Relaxed structures from a DFT study of F on O's site in amorphous In-Zn oxide (In:Zn = 5:1)

They can include metastable forms and reference structures, such as a clean host or a free molecule. Learned potentials proposed many of the starting structures, and made any amorphous part.

A periodic cell (FIn60O101Zn12, charge +1), relaxed in r2SCAN:
174
Lattice="13.2354 0 0 0 13.2354 0 0 0 13.2354" pbc="T T T"
O 3.371 4.279 0.178
In 6.844 6.226 0.405
O 0.817 11.773 0.64
In 7.564 13.154 0.593
O 8.379 1.879 0.678
O 11.638 10.355 0.742
In 12.919 3.163 0.827
O 4.779 6.94 0.779
O 9.129 8.697 0.892
O 6.682 4.165 1.113
O 5.524 12.89 1.07
O 11.071 6.235 1.232
In 4.175 8.944 1.221
O 0.065 1.097 1.264
In 11.208 8.348 1.284
O 1.931 9.171 1.326
Zn 4.906 3.451 1.357
F 1.552 6.23 1.41
O 3.411 2.056 1.512
In 12.094 12.37 1.492
O 6.342 9.405 1.817
O 3.941 10.943 1.81
Zn 2.488 4.491 1.931
In 1.902 11.201 2.445
O 7.748 12.111 2.432
O 10.414 13.166 2.365
In 7.768 2.95 2.46
O 0.912 3.628 2.538
O 7.037 6.696 2.515
O 11.415 3.457 2.733
In 8.158 8.509 2.665
In 4.413 0.711 2.794
In 1.552 1.562 2.825
O 4.194 4.661 2.836
In 1.418 7.79 2.841
In 5.9 11.216 2.886
In 10.432 5.39 2.953
In 5.016 6.502 3.062
O 12.524 8.183 3.063
O 2.549 13.016 3.069
O 3.586 7.984 3.193
O 13.129 11.87 3.297
O 5.885 2.282 3.359
In 10.736 1.623 3.47
O 8.675 4.497 3.496
O 9.576 7.273 3.784
O 8.67 1.679 3.861
In 9.298 12.109 3.855
O 12.966 1.573 4.026
O 1.502 9.666 4.024
O 10.492 10.409 3.963
In 12.55 10.049 4.182
O 3.095 2.082 4.313
O 7.856 9.681 4.324
O 5.381 12.815 4.338
Zn 4.397 3.481 4.399
In 12.831 3.639 4.433
O 1.175 6.364 4.405
In 7.923 6.056 4.634
O 5.117 10.11 4.586
In 6.949 0.962 4.822
O 11.458 5.272 4.821
O 5.93 6.72 5.029
In 3.276 9.219 4.972
O 10.758 0.185 5.149
In 12.542 6.987 5.123
In 12.838 13.069 5.159
In 9.657 9.086 5.374
O 8.032 12.53 5.498
In 6.428 8.734 5.603
O 3.804 4.784 5.7
O 11.739 8.723 5.82
Zn 2.348 1.943 6.047
O 13.071 11.121 5.987
Zn 5.056 11.545 6.002
O 0.905 3.502 6.15
O 8.307 7.699 6.147
O 11.314 2.929 6.176
In 1.862 5.427 6.205
O 1.245 0.389 6.329
Zn 10.161 4.463 6.338
O 6.408 2.262 6.376
O 8.197 4.901 6.405
O 3.94 8.033 6.535
O 3.221 10.697 6.579
In 10.21 1.192 6.919
In 4.795 6.115 6.938
O 0.134 6.397 6.977
O 6.549 10.082 7.102
In 1.597 11.817 7.176
O 9.833 10.305 7.27
In 7.926 11.656 7.407
In 11.986 10.054 7.485
O 5.612 12.51 7.636
O 3.36 1.974 7.736
In 5.274 1.278 7.79
In 12.862 2.752 7.773
In 7.254 3.58 7.84
O 12.064 0.809 7.88
O 10.322 5.677 7.906
In 8.396 6.619 7.887
Zn 3.638 9.269 7.996
O 9 0.035 8.132
O 2.824 5.707 8.083
O 6.231 7.13 8.136
O 9.242 2.81 8.183
O 5.313 4.466 8.432
In 12.133 6.334 8.614
O 0.042 11.299 8.587
O 11.51 8.511 8.883
Zn 6.634 9.126 8.864
In 3.311 3.762 9.005
O 2.782 12.229 9.026
O 1.221 2.685 9.197
O 6.609 1.874 9.308
O 12.155 4.13 9.317
Zn 4.78 11.752 9.289
O 7.937 5.108 9.351
O 8.371 8.06 9.443
O 2.283 8.984 9.409
O 4.891 9.82 9.425
In 9.638 9.767 9.405
O 7.763 10.822 9.454
In 8.68 1.321 9.747
In 9.966 4.25 9.664
In 11.893 12.963 9.692
In 2.242 0.896 9.75
In 2.192 6.856 9.794
In 6.032 5.91 9.909
O 0.142 6.723 10.229
In 1.395 10.918 10.172
O 10.606 11.43 10.236
O 10.721 1.286 10.415
O 3.781 2.143 10.415
O 4.347 7.041 10.466
O 0.578 13.077 10.644
O 2.442 4.85 10.672
O 10.614 6.044 10.834
Zn 5.616 1.222 10.944
In 0.507 3.918 10.86
In 12.123 8.302 10.94
Zn 7.413 11.957 10.943
O 5.445 12.481 11.005
O 8.906 3.073 11.137
In 3.859 9.033 11.108
O 13.017 10.154 11.244
In 8.911 7.211 11.364
O 10.149 8.973 11.456
O 8.066 0.447 11.625
O 5.914 5.134 11.843
O 2.6 10.584 11.886
O 2.342 7.432 12.044
O 7.086 7.778 12.157
O 2.921 0.247 12.295
O 1.095 2.449 12.314
In 3.855 5.911 12.289
In 10.467 11.007 12.308
In 10.053 1.439 12.42
In 7.287 3.454 12.399
O 5.572 2.234 12.576
In 3.349 2.327 12.563
O 13.013 4.887 12.627
O 5.09 9.873 12.644
In 0.847 0.31 12.684
O 8.653 5.495 12.738
Zn 0.749 6.551 12.742
O 8.256 11.287 12.683
In 10.772 5.1 12.753
In 4.218 11.911 12.849
O 11.253 12.936 12.81
O 12.714 7.997 12.986
In 0.702 9.831 13.047
O 11.083 3.089 13.117
In 7.231 9.568 13.149

A periodic cell (FIn60O101Zn12, charge +1), relaxed in HSE06:
174
Lattice="13.2354 0 0 0 13.2354 0 0 0 13.2354" pbc="T T T"
O 3.373 4.29 0.151
In 6.851 6.228 0.399
O 0.81 11.762 0.632
In 7.561 13.139 0.594
O 8.364 1.852 0.689
O 11.636 10.353 0.722
In 12.925 3.137 0.794
O 4.787 6.953 0.769
O 9.154 8.729 0.932
O 6.686 4.162 1.091
O 5.53 12.883 1.061
O 0.07 1.083 1.237
O 11.054 6.232 1.25
In 4.181 8.947 1.221
In 11.224 8.346 1.277
O 1.938 9.174 1.317
Zn 4.9 3.484 1.359
F 1.531 6.243 1.433
O 3.42 2.088 1.509
In 12.087 12.362 1.476
O 6.345 9.412 1.829
O 3.945 10.937 1.806
Zn 2.472 4.49 1.901
In 1.909 11.209 2.432
O 7.75 12.089 2.423
O 10.447 13.126 2.434
In 7.754 2.953 2.452
O 0.889 3.615 2.503
O 7.026 6.702 2.493
In 8.159 8.486 2.671
In 4.414 0.732 2.775
In 1.547 1.572 2.814
O 11.38 3.433 2.788
O 4.177 4.693 2.825
In 1.428 7.818 2.85
In 5.89 11.228 2.871
In 10.425 5.375 2.966
O 2.553 13.036 3.001
In 5.022 6.518 3.056
O 12.537 8.204 3.054
O 3.601 7.996 3.183
O 5.879 2.288 3.347
O 13.133 11.849 3.277
In 10.706 1.603 3.492
O 8.645 4.514 3.47
O 8.647 1.682 3.841
O 9.558 7.247 3.802
In 9.284 12.073 3.858
O 12.975 1.559 4.012
O 1.532 9.691 4.012
O 10.504 10.413 4.018
In 12.557 10.043 4.18
O 3.074 2.083 4.306
O 7.886 9.65 4.327
O 5.385 12.83 4.305
Zn 4.347 3.502 4.379
In 12.796 3.6 4.452
O 1.207 6.448 4.453
In 7.924 6.05 4.648
O 5.135 10.118 4.587
In 6.951 0.962 4.81
O 11.478 5.276 4.814
O 5.947 6.739 5.017
In 3.297 9.228 4.961
In 12.559 6.979 5.143
In 12.833 13.047 5.115
O 10.77 0.219 5.19
In 9.672 9.06 5.383
O 8.025 12.521 5.484
In 6.451 8.746 5.598
O 3.793 4.815 5.694
O 11.752 8.707 5.822
Zn 2.318 1.928 6.042
O 13.055 11.117 5.976
Zn 5.061 11.555 5.993
O 0.891 3.508 6.143
O 11.326 2.94 6.217
In 1.854 5.426 6.216
O 8.315 7.697 6.167
O 1.226 0.36 6.299
O 6.437 2.245 6.379
Zn 10.178 4.481 6.365
O 8.21 4.9 6.409
O 3.949 8.041 6.518
O 3.209 10.697 6.57
In 4.785 6.13 6.931
In 10.248 1.194 6.969
O 0.109 6.35 6.992
O 6.579 10.093 7.09
In 1.583 11.806 7.157
O 9.85 10.296 7.28
In 7.962 11.654 7.395
In 11.99 10.05 7.48
O 5.586 12.527 7.623
O 3.37 1.992 7.717
In 5.276 1.289 7.773
In 12.858 2.779 7.793
In 7.263 3.575 7.833
O 10.317 5.684 7.938
In 8.389 6.617 7.898
O 12.073 0.842 7.963
Zn 3.636 9.266 7.985
O 8.991 0.051 8.13
O 2.824 5.714 8.084
O 6.226 7.116 8.134
O 9.245 2.811 8.211
O 5.307 4.46 8.418
In 12.127 6.332 8.634
O 0.069 11.265 8.571
O 11.514 8.519 8.886
Zn 6.649 9.142 8.853
In 3.311 3.759 8.997
O 2.758 12.246 9.012
O 1.22 2.688 9.185
O 6.601 1.872 9.292
O 12.156 4.13 9.34
O 7.919 5.1 9.337
Zn 4.763 11.756 9.269
O 8.38 8.057 9.448
O 2.305 8.969 9.414
O 4.897 9.823 9.413
In 9.651 9.763 9.41
O 7.794 10.827 9.439
In 2.217 0.903 9.72
In 9.95 4.255 9.679
In 11.887 12.975 9.748
In 8.666 1.322 9.757
In 2.193 6.849 9.808
In 6.014 5.891 9.887
O 0.138 6.753 10.222
In 1.416 10.909 10.156
O 10.646 11.404 10.26
O 3.749 2.124 10.405
O 10.685 1.265 10.456
O 4.354 7.042 10.473
O 2.434 4.842 10.647
O 0.583 13.081 10.665
Zn 5.612 1.208 10.931
In 0.52 3.91 10.86
O 10.595 6.011 10.852
In 12.137 8.332 10.934
Zn 7.392 11.946 10.936
O 5.43 12.467 10.993
O 8.884 3.077 11.148
In 3.874 9.036 11.093
O 13.072 10.139 11.237
In 8.919 7.213 11.365
O 10.16 8.964 11.453
O 8.033 0.443 11.615
O 5.924 5.155 11.829
O 2.623 10.586 11.864
O 2.342 7.404 12.035
O 7.124 7.791 12.191
O 1.108 2.442 12.305
In 3.872 5.929 12.293
In 10.425 11.002 12.327
O 2.96 0.248 12.352
In 10.018 1.454 12.441
In 7.265 3.467 12.383
O 5.564 2.257 12.536
In 3.364 2.333 12.555
O 13.007 4.868 12.616
O 5.089 9.86 12.647
In 0.912 0.299 12.699
O 8.657 5.512 12.742
Zn 0.737 6.544 12.746
O 8.231 11.274 12.678
In 10.764 5.099 12.772
In 4.237 11.897 12.843
O 11.139 12.925 12.863
O 12.713 8.002 12.977
In 0.714 9.828 13.044
O 11.064 3.093 13.152
In 7.23 9.564 13.179

A periodic cell (In60O102Zn12), relaxed in r2SCAN:
174
Lattice="13.2354 0 0 0 13.2354 0 0 0 13.2354" pbc="T T T"
O 3.401 4.279 0.171
In 6.821 6.232 0.381
O 0.805 11.812 0.601
In 7.562 13.173 0.573
O 8.372 1.898 0.664
O 11.619 10.389 0.731
In 12.939 3.21 0.805
O 4.783 6.978 0.757
O 9.12 8.723 0.881
O 5.531 12.913 1.04
O 6.648 4.169 1.107
O 0.064 1.132 1.236
O 11.036 6.266 1.212
In 4.159 8.979 1.217
In 11.204 8.376 1.269
O 1.939 9.275 1.308
Zn 4.854 3.488 1.398
O 1.63 6.314 1.377
O 3.423 2.031 1.489
In 12.095 12.406 1.459
O 6.338 9.422 1.806
O 3.96 10.988 1.811
Zn 2.425 4.703 1.91
In 7.755 2.968 2.445
In 1.895 11.219 2.42
O 7.748 12.134 2.423
O 10.42 13.196 2.352
O 0.926 3.635 2.538
O 7.027 6.702 2.495
In 8.145 8.514 2.649
O 11.41 3.489 2.716
In 4.411 0.705 2.778
In 1.571 1.599 2.791
In 1.417 7.766 2.762
O 4.162 4.686 2.855
In 10.431 5.418 2.943
In 5.91 11.222 2.888
In 4.998 6.525 3.033
O 12.497 8.198 3.051
O 2.527 13.03 3.069
O 3.615 8.041 3.176
O 5.881 2.292 3.345
O 13.115 11.876 3.267
In 10.738 1.655 3.457
O 8.673 4.513 3.479
O 8.669 1.698 3.846
O 9.556 7.286 3.78
In 9.305 12.14 3.84
O 12.962 1.59 3.999
O 1.48 9.658 3.99
O 10.475 10.428 3.962
In 12.54 10.053 4.155
O 3.104 2.078 4.309
O 7.824 9.679 4.312
O 5.381 12.83 4.327
Zn 4.371 3.5 4.396
In 12.844 3.662 4.395
O 1.214 6.434 4.455
In 7.904 6.066 4.616
O 5.1 10.136 4.583
In 6.944 0.982 4.803
O 11.469 5.298 4.803
In 3.251 9.232 4.944
O 5.913 6.711 5.014
O 10.757 0.203 5.134
In 12.559 7.016 5.105
In 12.839 13.078 5.112
In 9.633 9.094 5.358
O 8.031 12.552 5.484
In 6.386 8.736 5.6
O 3.789 4.765 5.737
O 11.718 8.735 5.809
Zn 2.329 1.96 6.03
O 13.062 11.134 5.961
Zn 5.041 11.56 5.989
O 0.892 3.514 6.135
O 8.28 7.712 6.138
O 11.298 2.947 6.156
In 1.847 5.44 6.214
O 1.226 0.406 6.308
Zn 10.155 4.487 6.311
O 6.394 2.28 6.357
O 8.183 4.909 6.387
O 4.008 8.08 6.505
O 3.198 10.712 6.558
In 10.207 1.209 6.903
In 4.785 6.127 6.932
O 0.106 6.395 6.972
O 6.55 10.095 7.092
In 1.579 11.836 7.154
O 9.819 10.319 7.256
In 7.926 11.665 7.389
In 11.973 10.072 7.463
O 5.593 12.527 7.616
O 3.337 1.992 7.724
In 5.252 1.296 7.763
In 12.845 2.783 7.759
In 7.241 3.591 7.826
O 12.056 0.84 7.876
O 10.295 5.69 7.887
In 8.372 6.63 7.875
Zn 3.636 9.289 7.975
O 9.003 0.044 8.118
O 2.818 5.755 8.082
O 6.217 7.139 8.137
O 9.229 2.82 8.171
O 5.301 4.477 8.427
In 12.098 6.354 8.593
O 0.02 11.329 8.565
O 11.5 8.537 8.873
Zn 6.629 9.142 8.856
In 3.296 3.796 8.995
O 2.769 12.263 8.998
O 1.212 2.737 9.182
O 6.604 1.878 9.274
O 12.127 4.146 9.301
O 7.918 5.116 9.337
Zn 4.762 11.765 9.269
O 8.366 8.075 9.43
O 2.267 9.019 9.365
O 4.882 9.834 9.415
In 9.64 9.777 9.396
O 7.764 10.834 9.44
In 2.228 0.935 9.724
In 8.674 1.332 9.732
In 9.947 4.262 9.652
In 11.882 12.986 9.682
In 2.169 6.893 9.803
In 6.012 5.918 9.915
In 1.389 10.946 10.141
O 0.119 6.723 10.188
O 10.595 11.451 10.225
O 10.713 1.312 10.401
O 3.776 2.17 10.387
O 4.341 7.054 10.469
O 0.572 13.109 10.622
O 2.435 4.883 10.67
In 0.493 3.981 10.85
O 10.595 6.056 10.816
Zn 5.605 1.229 10.901
In 12.135 8.3 10.933
Zn 7.408 11.968 10.927
O 5.442 12.49 10.977
O 8.888 3.086 11.127
In 3.841 9.05 11.101
O 13.019 10.166 11.211
In 8.905 7.229 11.356
O 10.152 8.985 11.441
O 8.072 0.453 11.606
O 5.896 5.145 11.844
O 2.602 10.634 11.849
O 2.317 7.521 11.985
O 7.08 7.796 12.14
O 2.929 0.278 12.263
O 1.101 2.489 12.289
In 3.792 5.957 12.313
In 10.453 11.023 12.296
In 10.045 1.467 12.407
In 7.263 3.466 12.39
O 5.583 2.217 12.531
In 3.369 2.354 12.546
O 12.981 4.922 12.604
O 5.079 9.897 12.633
In 0.86 0.352 12.662
In 10.762 5.113 12.74
O 8.64 5.507 12.727
O 8.244 11.298 12.669
In 4.219 11.938 12.831
O 11.227 12.956 12.79
Zn 0.768 6.582 12.951
O 12.701 8.036 12.972
In 0.714 9.858 13.01
O 11.077 3.104 13.123
In 7.216 9.581 13.138

A periodic cell (FIn60O101Zn12, charge -1), relaxed in r2SCAN:
174
Lattice="13.2354 0 0 0 13.2354 0 0 0 13.2354" pbc="T T T"
O 3.322 4.304 0.15
In 6.787 6.229 0.427
O 4.751 6.987 0.607
O 0.797 11.6 0.601
In 7.601 13.157 0.611
O 8.38 1.89 0.671
In 12.95 3.086 0.733
O 9.06 8.6 0.867
O 11.385 10.408 0.857
O 6.659 4.159 1.094
O 5.573 12.932 1.085
O 0.09 1.005 1.235
O 11.05 6.27 1.243
In 4.279 8.965 1.157
In 11.19 8.376 1.302
Zn 4.868 3.559 1.376
F 1.492 6.266 1.441
O 2.106 8.996 1.4
O 3.497 2.093 1.498
In 12.075 12.352 1.486
O 3.972 10.976 1.698
O 6.358 9.483 1.756
Zn 2.468 4.56 1.941
O 0.958 3.522 2.33
O 10.432 0.019 2.362
In 7.767 2.968 2.447
In 1.947 11.239 2.375
O 6.847 6.749 2.527
O 7.774 12.137 2.459
In 8.067 8.492 2.649
In 4.461 0.756 2.795
In 1.572 1.572 2.811
O 11.425 3.533 2.754
O 4.177 4.776 2.831
In 5.921 11.221 2.918
In 10.43 5.448 2.994
In 1.448 7.73 3.014
O 2.596 13.051 2.989
In 4.747 6.763 3.148
O 12.578 8.188 3.086
O 13.097 11.934 3.292
O 5.91 2.309 3.384
O 8.623 4.574 3.408
In 10.775 1.702 3.5
O 9.493 7.329 3.754
In 9.355 12.162 3.847
O 8.697 1.744 3.877
O 1.562 9.863 3.882
O 12.997 1.666 4.032
O 10.499 10.433 3.995
O 0.7 5.576 4.174
In 12.589 10.068 4.167
O 3.125 2.104 4.298
O 7.759 9.687 4.307
O 5.41 12.816 4.344
Zn 4.373 3.561 4.367
In 12.887 3.781 4.387
O 4.953 10.081 4.53
In 7.835 6.058 4.603
In 6.979 0.99 4.819
O 11.264 5.371 4.91
O 10.79 0.223 5.148
O 5.883 6.676 5.065
In 12.866 13.111 5.115
In 12.611 6.96 5.158
O 1.764 7.591 5.159
In 3.098 9.209 5.15
In 9.621 9.061 5.324
O 8.083 12.579 5.493
In 6.316 8.735 5.609
O 3.787 4.789 5.73
O 11.728 8.711 5.794
Zn 2.32 2.021 6.029
O 13.078 11.14 5.976
Zn 5.043 11.526 5.984
In 1.841 5.528 6.074
O 8.248 7.722 6.14
O 11.284 2.964 6.194
O 0.936 3.493 6.203
O 1.294 0.388 6.259
Zn 10.141 4.526 6.324
O 6.42 2.277 6.375
O 8.159 4.918 6.399
O 4.294 8.199 6.6
O 3.194 10.73 6.645
In 10.24 1.225 6.925
In 4.783 6.145 6.961
O 0.057 6.262 7.017
O 6.569 10.146 7.063
In 1.565 11.857 7.191
O 9.833 10.304 7.256
In 11.983 10.045 7.439
In 7.979 11.664 7.379
O 5.582 12.537 7.607
O 3.339 1.994 7.738
In 12.857 2.827 7.741
In 5.25 1.301 7.753
In 7.241 3.601 7.84
O 12.108 0.845 7.881
In 8.369 6.629 7.877
O 10.274 5.68 7.959
O 2.81 5.795 8.04
Zn 3.713 9.326 8.036
O 9.059 0.028 8.139
O 9.218 2.809 8.197
O 6.247 7.137 8.212
O 5.289 4.486 8.441
In 12.085 6.346 8.646
O 0.028 11.291 8.589
Zn 6.679 9.148 8.82
O 11.525 8.545 8.896
In 3.265 3.816 8.954
O 2.781 12.269 9.037
O 1.212 2.723 9.189
O 6.602 1.868 9.279
O 12.13 4.137 9.341
Zn 4.789 11.806 9.275
O 7.92 5.105 9.364
O 8.414 8.076 9.433
O 2.325 9.032 9.39
In 9.666 9.776 9.399
O 4.967 9.88 9.44
O 7.798 10.844 9.443
In 2.224 0.943 9.731
In 8.678 1.326 9.736
In 9.946 4.253 9.674
In 11.899 12.982 9.674
In 2.149 6.91 9.755
In 6.025 5.918 9.939
O 0.113 6.769 10.236
In 1.413 10.939 10.166
O 10.666 11.413 10.247
O 10.727 1.297 10.405
O 3.747 2.187 10.415
O 4.299 7.056 10.456
O 2.401 4.904 10.638
O 0.593 13.07 10.631
In 0.493 3.918 10.848
Zn 5.584 1.261 10.892
O 10.602 6.029 10.873
Zn 7.418 11.971 10.934
In 12.133 8.355 10.969
O 5.463 12.518 10.99
O 8.9 3.07 11.143
In 3.948 9.048 11.079
O 13.127 10.133 11.316
In 8.912 7.202 11.366
O 10.152 8.98 11.468
O 8.115 0.44 11.617
O 5.873 5.12 11.838
O 2.688 10.583 11.859
O 2.238 7.514 12.026
O 7.065 7.755 12.099
In 3.782 5.93 12.247
O 2.939 0.234 12.336
O 1.08 2.401 12.267
In 10.462 11.029 12.316
In 10.05 1.435 12.408
In 7.27 3.467 12.389
O 5.577 2.229 12.527
In 3.358 2.327 12.577
O 12.987 4.876 12.604
O 5.173 9.909 12.588
In 0.867 0.209 12.684
O 8.265 11.302 12.675
In 10.739 5.092 12.799
O 8.617 5.483 12.758
Zn 0.698 6.533 12.773
O 11.283 12.949 12.789
In 4.292 11.94 12.861
O 12.719 8.038 13.031
In 1.016 9.619 12.986
O 11.07 3.076 13.134
In 7.293 9.543 13.096

A periodic cell (FIn60O101Zn12, charge -1), relaxed in HSE06:
174
Lattice="13.2354 0 0 0 13.2354 0 0 0 13.2354" pbc="T T T"
O 3.327 4.325 0.109
In 6.785 6.241 0.423
In 12.998 3.05 0.634
O 4.763 7.012 0.565
O 0.801 11.588 0.597
In 7.586 13.156 0.604
O 8.369 1.869 0.687
O 11.409 10.392 0.831
O 9.078 8.654 0.912
O 6.664 4.167 1.075
O 5.562 12.935 1.053
O 0.072 0.984 1.199
In 4.289 8.966 1.166
O 11.022 6.261 1.28
In 11.194 8.367 1.29
Zn 4.863 3.615 1.375
O 2.117 9.021 1.355
O 3.532 2.128 1.462
F 1.459 6.289 1.476
In 12.057 12.34 1.471
O 3.968 10.98 1.69
O 6.354 9.503 1.77
Zn 2.448 4.568 1.902
O 0.946 3.508 2.224
In 7.742 2.982 2.445
In 1.952 11.266 2.366
O 7.755 12.123 2.442
O 10.447 13.202 2.428
O 6.832 6.766 2.501
In 8.052 8.483 2.659
In 4.446 0.797 2.772
In 1.535 1.613 2.817
O 4.148 4.819 2.812
O 11.362 3.528 2.909
In 5.887 11.248 2.895
O 2.577 13.105 2.881
In 10.411 5.436 3.038
In 1.459 7.822 2.959
O 12.592 8.207 3.074
In 4.755 6.791 3.158
O 13.092 11.919 3.271
O 5.894 2.328 3.383
O 8.577 4.595 3.405
In 10.733 1.674 3.5
O 8.659 1.737 3.843
O 9.462 7.32 3.768
In 9.319 12.118 3.846
O 1.586 9.893 3.868
O 12.995 1.665 4.037
O 10.502 10.433 4.031
In 12.585 10.07 4.166
O 3.091 2.121 4.276
Zn 4.332 3.584 4.337
O 0.648 5.446 4.27
O 7.788 9.66 4.322
O 5.394 12.846 4.299
O 4.965 10.107 4.541
In 12.77 3.732 4.554
In 7.843 6.064 4.635
In 6.972 0.988 4.806
O 11.21 5.436 4.968
O 1.788 7.553 5.039
O 5.908 6.706 5.063
In 12.651 6.948 5.141
In 3.113 9.195 5.128
In 12.851 13.095 5.077
O 10.79 0.265 5.184
In 9.643 9.02 5.317
O 8.06 12.559 5.473
In 6.334 8.757 5.613
O 3.794 4.835 5.699
O 11.753 8.696 5.779
Zn 2.306 1.999 6.028
O 13.055 11.143 5.964
Zn 5.029 11.538 5.978
In 1.838 5.487 6.074
O 1.279 0.356 6.215
O 8.264 7.726 6.172
O 11.325 2.994 6.263
O 0.934 3.462 6.294
O 6.479 2.255 6.384
Zn 10.147 4.549 6.384
O 8.167 4.928 6.426
O 4.294 8.202 6.583
O 3.15 10.708 6.634
In 10.278 1.236 6.968
In 4.782 6.157 6.95
O 0.106 6.33 7.02
O 6.59 10.165 7.061
In 1.548 11.862 7.186
O 9.855 10.292 7.264
In 11.989 10.029 7.426
In 8.037 11.647 7.358
O 5.511 12.558 7.589
In 5.265 1.321 7.739
O 3.39 2.057 7.679
In 12.883 2.788 7.818
In 7.263 3.596 7.845
In 8.367 6.633 7.899
O 12.105 0.839 7.958
O 10.282 5.697 8.017
O 2.823 5.785 8.028
Zn 3.709 9.326 8.024
O 9.043 0.051 8.123
O 9.247 2.822 8.224
O 6.245 7.134 8.207
O 5.3 4.485 8.419
In 12.115 6.351 8.621
O 0.043 11.259 8.573
Zn 6.689 9.169 8.815
In 3.277 3.791 8.931
O 11.528 8.546 8.893
O 2.742 12.282 9.044
O 1.233 2.654 9.233
O 6.622 1.872 9.258
Zn 4.76 11.811 9.256
O 12.158 4.139 9.352
O 7.918 5.102 9.364
O 8.418 8.074 9.449
O 2.342 9.007 9.392
In 9.683 9.763 9.404
O 4.963 9.884 9.43
O 7.833 10.846 9.424
In 8.688 1.332 9.742
In 9.955 4.271 9.698
In 2.159 6.893 9.748
In 11.891 12.971 9.737
In 2.222 0.905 9.869
In 6.01 5.9 9.907
In 1.418 10.902 10.141
O 0.117 6.779 10.211
O 10.683 11.387 10.275
O 10.712 1.276 10.448
O 3.768 2.171 10.396
O 4.31 7.063 10.448
O 2.415 4.888 10.595
O 0.572 13.025 10.692
In 0.529 3.921 10.83
Zn 5.626 1.248 10.878
O 10.593 6.003 10.92
Zn 7.409 11.963 10.916
In 12.136 8.343 10.962
O 5.455 12.506 10.973
In 3.957 9.049 11.066
O 8.908 3.08 11.159
O 13.158 10.089 11.29
In 8.917 7.197 11.371
O 10.163 8.962 11.47
O 8.084 0.445 11.596
O 5.89 5.145 11.815
O 2.693 10.575 11.837
O 2.238 7.47 12.007
O 7.109 7.775 12.139
O 1.12 2.378 12.23
In 3.804 5.951 12.233
O 2.969 0.241 12.291
In 10.412 11.014 12.337
In 10.019 1.454 12.433
In 7.27 3.503 12.373
O 5.602 2.256 12.483
In 3.412 2.346 12.56
O 12.988 4.854 12.57
O 5.166 9.902 12.589
In 0.934 0.183 12.721
O 8.236 11.298 12.667
In 10.729 5.083 12.839
O 8.614 5.49 12.77
Zn 0.692 6.521 12.772
In 4.306 11.927 12.839
O 11.147 12.932 12.847
O 12.719 8.029 13.025
In 1.01 9.624 12.968
In 7.289 9.549 13.128
O 11.059 3.076 13.206
